Relaxed structures: F-43m ZnSe(111)B on P-3m1 SrZn2P2(0001)

4 cells of ZnSe(111)B on 4 of SrZn2P2(0001), with [1-10] along [11-20]; the film is strained by +1.9% and +1.9% in the plane and −1.1% along its normal. The learned potential PET-MAD placed the film on the substrate, for up to three pairs of terminations. DFT then relaxed up to 6 Å on each side of the interface, with the rest of the substrate held and the rest of the film rigid, and the same atoms of each slab alone.

The interface (32 P, 28 Se, 16 Sr and 60 Zn atoms), relaxed in r2SCAN+rVV10:
136
Lattice="8.1361 0 0 -4.0681 7.0461 0 0 0 61.44" pbc="T T F"
Zn 2.032 1.176 6.554
Zn 6.1 1.176 6.554
Zn -0.002 4.699 6.554
Zn 4.066 4.699 6.554
P -0.003 2.349 6.901
P 4.065 2.349 6.901
P -2.037 5.872 6.901
P 2.031 5.872 6.901
Sr 4.066 0.001 8.967
Sr 8.134 0.001 8.967
Sr 2.032 3.524 8.967
Sr 6.1 3.524 8.967
P 2.033 1.174 10.902
P 6.101 1.174 10.902
P -0.001 4.697 10.902
P 4.067 4.697 10.902
Zn 0 2.349 11.566
Zn 4.068 2.349 11.566
Zn -2.034 5.872 11.566
Zn 2.034 5.872 11.566
Zn 2.034 1.174 13.409
Zn 6.102 1.174 13.409
Zn 0 4.697 13.409
Zn 4.068 4.697 13.409
P 0 2.349 14.076
P 4.068 2.349 14.076
P -2.034 5.872 14.076
P 2.034 5.872 14.076
Sr 0 0 16.027
Sr 4.068 0 16.027
Sr -2.034 3.523 16.027
Sr 2.034 3.523 16.027
P 2.034 1.174 17.978
P 6.102 1.174 17.978
P 0 4.697 17.978
P 4.068 4.697 17.978
Zn 0 2.349 18.645
Zn 4.068 2.349 18.645
Zn -2.034 5.872 18.645
Zn 2.034 5.872 18.645
Zn 2.034 1.174 20.488
Zn 6.102 1.174 20.488
Zn 0 4.697 20.488
Zn 4.068 4.697 20.488
P 0 2.349 21.155
P 4.068 2.349 21.155
P -2.034 5.872 21.155
P 2.034 5.872 21.155
Sr 0 0 23.106
Sr 4.068 0 23.106
Sr -2.034 3.523 23.106
Sr 2.034 3.523 23.106
P 2.034 1.174 25.057
P 6.102 1.174 25.057
P 0 4.697 25.057
P 4.068 4.697 25.057
Zn 0 2.349 25.724
Zn 4.068 2.349 25.724
Zn -2.034 5.872 25.724
Zn 2.034 5.872 25.724
Zn 2.034 1.174 27.567
Zn 6.102 1.174 27.567
Zn 0 4.697 27.567
Zn 4.068 4.697 27.567
P 4.071 2.347 28.218
P 0.003 2.352 28.231
P -2.026 5.867 28.232
P 2.033 5.867 28.231
Sr 0 0 30.171
Sr 4.068 0.036 30.185
Sr 2.065 3.506 30.188
Sr 6.071 3.505 30.185
P -0.007 4.702 32.115
P 2.049 1.187 32.163
P 6.08 1.188 32.161
P 4.064 4.679 32.163
Zn -0.002 2.21 32.716
Zn -2.154 5.941 32.717
Zn 2.153 5.943 32.717
Zn 4.068 2.349 32.817
Zn 0.001 4.696 34.35
Se 4.062 2.353 35.411
Se -0.005 2.394 35.469
Se -1.998 5.851 35.466
Se 1.993 5.854 35.469
Zn -4.064 7.043 36.23
Zn 4.068 0.099 36.313
Zn 2.113 3.478 36.314
Zn 6.016 3.475 36.313
Se 4.059 0.008 38.747
Se 8.127 0.006 38.677
Se 2.027 3.528 38.748
Se 6.091 3.528 38.747
Zn 2.026 1.179 39.498
Zn 6.094 1.179 39.498
Zn -0.008 4.702 39.498
Zn 4.06 4.702 39.498
Se 2.026 1.18 41.946
Se 6.095 1.18 41.946
Se -0.008 4.703 41.946
Se 4.061 4.703 41.946
Zn -0.008 2.354 42.722
Zn 4.06 2.354 42.722
Zn -2.042 5.877 42.722
Zn 2.026 5.877 42.722
Se -0.008 2.354 45.17
Se 4.061 2.354 45.17
Se -2.042 5.877 45.17
Se 2.026 5.877 45.17
Zn 4.06 0.005 45.945
Zn 8.128 0.005 45.945
Zn 2.026 3.528 45.945
Zn 6.094 3.528 45.945
Se 4.061 0.005 48.394
Se 8.128 0.005 48.394
Se 2.026 3.528 48.394
Se 6.095 3.528 48.394
Zn 2.026 1.179 49.169
Zn 6.094 1.179 49.169
Zn -0.008 4.702 49.169
Zn 4.06 4.702 49.169
Se 2.023 1.18 51.625
Se 6.09 1.186 51.613
Se -0.015 4.703 51.613
Se 4.059 4.704 51.613
Zn -0.019 2.362 52.432
Zn 4.066 2.363 52.43
Zn -2.045 5.869 52.433
Zn 2.023 5.88 52.351
Se 2.017 5.883 54.842
Zn 0.123 0.092 54.945
Zn 3.909 0.091 54.943
Se -0.159 2.438 54.883
Se 4.189 2.437 54.88
Zn 2.015 3.372 54.942
Se -2.053 5.719 54.886

The strained slab of F-43m ZnSe(111)B alone (28 Se and 28 Zn atoms), relaxed in r2SCAN+rVV10:
56
Lattice="8.1361 0 0 -4.0681 7.0461 0 0 0 33.6" pbc="T T F"
Zn 0.005 4.696 6.701
Se 4.063 2.355 7.298
Se -0.006 2.418 7.424
Se -1.975 5.841 7.413
Se 1.972 5.846 7.423
Zn -4.06 7.043 8.137
Zn 4.068 0.176 8.315
Zn 2.178 3.443 8.318
Zn 5.954 3.439 8.316
Se 8.129 0.005 10.601
Se 4.061 0.007 10.741
Se 2.029 3.527 10.743
Se 6.093 3.527 10.741
Zn 2.028 1.179 11.472
Zn 6.096 1.179 11.472
Zn -0.006 4.702 11.472
Zn 4.062 4.702 11.472
Se 2.028 1.179 13.92
Se 6.096 1.179 13.92
Se -0.006 4.702 13.92
Se 4.063 4.702 13.92
Zn -0.006 2.353 14.695
Zn 4.062 2.353 14.695
Zn -2.04 5.876 14.695
Zn 2.028 5.876 14.695
Se -0.006 2.354 17.144
Se 4.062 2.354 17.144
Se -2.04 5.877 17.144
Se 2.028 5.877 17.144
Zn 4.062 0.004 17.919
Zn 8.13 0.004 17.919
Zn 2.028 3.528 17.919
Zn 6.096 3.528 17.919
Se 4.062 0.005 20.367
Se 8.13 0.005 20.367
Se 2.028 3.528 20.367
Se 6.097 3.528 20.367
Zn 2.028 1.179 21.143
Zn 6.096 1.179 21.143
Zn -0.006 4.702 21.143
Zn 4.062 4.702 21.143
Se 2.025 1.18 23.599
Se 6.092 1.185 23.587
Se -0.013 4.703 23.587
Se 4.061 4.703 23.587
Zn 2.025 5.88 24.325
Zn -0.017 2.361 24.406
Zn 4.068 2.362 24.403
Zn -2.043 5.868 24.407
Se 2.019 5.882 26.816
Zn 0.125 0.092 26.919
Zn 3.911 0.09 26.917
Se -0.157 2.438 26.857
Se 4.191 2.437 26.854
Zn 2.017 3.371 26.916
Se -2.051 5.718 26.86

The interface (32 P, 28 Se, 16 Sr and 60 Zn atoms), relaxed in r2SCAN+rVV10:
136
Lattice="8.1361 0 0 -4.0681 7.0461 0 0 0 64.8" pbc="T T F"
Zn 2.032 1.176 6.524
Zn 6.1 1.176 6.524
Zn -0.002 4.699 6.524
Zn 4.066 4.699 6.524
P -0.003 2.349 6.871
P 4.065 2.349 6.871
P -2.037 5.872 6.871
P 2.031 5.872 6.871
Sr 4.066 0.001 8.938
Sr 8.134 0.001 8.938
Sr 2.032 3.524 8.938
Sr 6.1 3.524 8.938
P 2.033 1.174 10.873
P 6.101 1.174 10.873
P -0.001 4.697 10.873
P 4.067 4.697 10.873
Zn 0 2.349 11.536
Zn 4.068 2.349 11.536
Zn -2.034 5.872 11.536
Zn 2.034 5.872 11.536
Zn 2.034 1.174 13.379
Zn 6.102 1.174 13.379
Zn 0 4.697 13.379
Zn 4.068 4.697 13.379
P 0 2.349 14.046
P 4.068 2.349 14.046
P -2.034 5.872 14.046
P 2.034 5.872 14.046
Sr 0 0 15.997
Sr 4.068 0 15.997
Sr -2.034 3.523 15.997
Sr 2.034 3.523 15.997
P 2.034 1.174 17.949
P 6.102 1.174 17.949
P 0 4.697 17.949
P 4.068 4.697 17.949
Zn 0 2.349 18.616
Zn 4.068 2.349 18.616
Zn -2.034 5.872 18.616
Zn 2.034 5.872 18.616
Zn 2.034 1.174 20.459
Zn 6.102 1.174 20.459
Zn 0 4.697 20.459
Zn 4.068 4.697 20.459
P 0 2.349 21.125
P 4.068 2.349 21.125
P -2.034 5.872 21.125
P 2.034 5.872 21.125
Sr 0 0 23.077
Sr 4.068 0 23.077
Sr -2.034 3.523 23.077
Sr 2.034 3.523 23.077
P 2.034 1.174 25.028
P 6.102 1.174 25.028
P 0 4.697 25.028
P 4.068 4.697 25.028
Zn 0 2.349 25.695
Zn 4.068 2.349 25.695
Zn -2.034 5.872 25.695
Zn 2.034 5.872 25.695
Zn 2.034 1.174 27.538
Zn 6.102 1.174 27.538
Zn 0 4.697 27.538
Zn 4.068 4.697 27.538
P 0.007 2.349 28.197
P 4.068 2.349 28.198
P -2.031 5.87 28.193
P 2.037 5.865 28.197
Sr 4.076 0.003 30.151
Sr 8.129 0.004 30.15
Sr 2.035 3.522 30.188
Sr 6.103 3.514 30.151
P 6.097 1.177 32.125
P 2.029 1.164 32.189
P -0.018 4.707 32.196
P 4.074 4.706 32.189
Zn -2.038 5.873 32.547
Zn -0.017 2.34 32.633
Zn 4.082 2.34 32.634
Zn 2.033 5.89 32.633
Se 0.045 2.38 35.299
Se 4.019 2.381 35.305
Se 2.033 5.822 35.299
Zn 4.466 0.232 36.223
Zn 7.733 0.237 36.226
Zn 6.103 3.068 36.224
Zn 2.031 3.528 36.204
Se -2.036 3.545 38.619
Se -4.053 7.039 38.619
Se -0.018 7.039 38.618
Se 2.032 3.526 38.652
Zn 2.034 1.194 39.394
Zn 6.102 1.176 39.404
Zn 0.015 4.69 39.394
Zn 4.051 4.689 39.394
Se 2.024 1.177 41.848
Se 6.092 1.177 41.848
Se -0.01 4.7 41.848
Se 4.058 4.7 41.848
Zn -0.011 2.352 42.623
Zn 4.057 2.352 42.623
Zn -2.045 5.875 42.623
Zn 2.023 5.875 42.623
Se -0.01 2.352 45.072
Se 4.058 2.352 45.072
Se -2.044 5.875 45.072
Se 2.024 5.875 45.072
Zn 4.057 0.003 45.847
Zn 8.125 0.003 45.847
Zn 2.023 3.526 45.847
Zn 6.091 3.526 45.847
Se 4.058 0.003 48.295
Se 8.126 0.003 48.295
Se 2.024 3.526 48.295
Se 6.092 3.526 48.295
Zn 2.023 1.177 49.071
Zn 6.091 1.177 49.071
Zn -0.011 4.7 49.071
Zn 4.057 4.7 49.071
Se 2.024 1.177 51.519
Se 6.092 1.177 51.519
Se -0.01 4.7 51.519
Se 4.058 4.7 51.519
Zn 4.058 2.352 52.234
Zn -0.01 2.345 52.265
Zn -2.051 5.88 52.27
Zn 2.031 5.88 52.264
Se -0.013 2.25 54.76
Se 4.053 2.353 54.778
Se -2.141 5.929 54.77
Se 2.112 5.931 54.759
Zn -1.977 3.568 54.964
Zn 1.947 3.572 54.961
Zn -0.014 6.969 54.965
Zn 8.121 0.008 56.105
Se 8.093 0.055 58.317

The strained slab of F-43m ZnSe(111)B alone (28 Se and 28 Zn atoms), relaxed in r2SCAN+rVV10:
56
Lattice="8.1361 0 0 -4.0681 7.0461 0 0 0 38.4" pbc="T T F"
Se 0.039 2.37 7.669
Se 4.025 2.374 7.669
Se 2.033 5.827 7.668
Zn 2.033 3.524 8.615
Zn 4.536 0.271 8.662
Zn 7.665 0.271 8.665
Zn 6.101 2.981 8.662
Se -2.04 3.541 11.037
Se -4.058 7.037 11.04
Se -0.021 7.037 11.037
Se 2.029 3.523 11.068
Zn 2.03 1.196 11.809
Zn 6.097 1.174 11.829
Zn 0.016 4.685 11.81
Zn 4.044 4.684 11.81
Se 2.025 1.17 14.265
Se 6.093 1.17 14.265
Se -0.009 4.693 14.265
Se 4.059 4.693 14.265
Zn -0.009 2.344 15.04
Zn 4.059 2.344 15.04
Zn -2.044 5.867 15.04
Zn 2.025 5.867 15.04
Se -0.009 2.345 17.488
Se 4.059 2.345 17.488
Se -2.043 5.868 17.488
Se 2.025 5.868 17.488
Zn 2.025 3.519 18.264
Zn 6.093 3.519 18.264
Zn -0.009 7.042 18.264
Zn 4.059 7.042 18.264
Se 2.025 3.519 20.712
Se 6.093 3.519 20.712
Se -0.009 7.042 20.712
Se 4.059 7.042 20.712
Zn 2.025 1.17 21.488
Zn 6.093 1.17 21.488
Zn -0.009 4.693 21.488
Zn 4.059 4.693 21.488
Se 2.025 1.17 23.936
Se 6.093 1.17 23.936
Se -0.009 4.693 23.936
Se 4.059 4.693 23.936
Zn -0.008 2.338 24.682
Zn 4.06 2.345 24.651
Zn -2.05 5.872 24.686
Zn 2.032 5.873 24.68
Se -0.011 2.242 27.177
Se 4.055 2.346 27.195
Se -2.14 5.922 27.186
Se 2.113 5.923 27.175
Zn -1.976 3.561 27.381
Zn 1.948 3.565 27.377
Zn -0.012 6.961 27.382
Zn 8.122 0.001 28.522
Se 8.095 0.048 30.734
